Relaxed structures: Cs2La2Bi2S

In Cs2La2Bi2S, a fraction x of the S atoms was replaced by Se. Every composition used one cell of 14 atoms with 2 of these sites, and the atoms and the lattice relaxed.

Cs2La2Bi2S (I4/mmm), relaxed in PBEsol (SIESTA):
{"group": "I4/mmm", "cell": {"a": 5.564, "c": 19.17}, "sites": [["Bi", "4e", 0, 0, 0.3924], ["Cs", "4e", 0, 0, 0.1823], ["La", "4c", 0, 0.5, 0], ["S", "2a", 0, 0, 0]]}

Cs4La4Bi4SeS (Cmmm), relaxed in PBEsol (SIESTA):
{"group": "Cmmm", "cell": {"a": 7.968, "b": 19.14, "c": 7.968}, "sites": [["Bi", "4i", 0, 0.3938, 0], ["Bi", "4j", 0, 0.1069, 0.5], ["Cs", "4i", 0, 0.1846, 0], ["Cs", "4j", 0, 0.3172, 0.5], ["La", "8o", 0.2465, 0.5, 0.2541], ["S", "2c", 0, 0.5, 0.5], ["Se", "2a", 0, 0, 0]]}

Cs2La2Bi2Se (I4/mmm), relaxed in r2SCAN (VASP):
{"group": "I4/mmm", "cell": {"a": 5.756, "c": 19.576}, "sites": [["Bi", "4e", 0, 0, 0.3954], ["Cs", "4e", 0, 0, 0.1863], ["La", "4c", 0, 0.5, 0], ["Se", "2a", 0, 0, 0]]}

Cs2La2Bi2Se (started in I4/mmm), relaxed in PBEsol (SIESTA):
{"group": "Fmmm", "cell": {"a": 8.069, "b": 8.072, "c": 19.11}, "sites": [["Bi", "8i", 0, 0, 0.3945], ["Cs", "8i", 0, 0, 0.1853], ["La", "8e", 0.25, 0.25, 0], ["Se", "4a", 0, 0, 0]]}
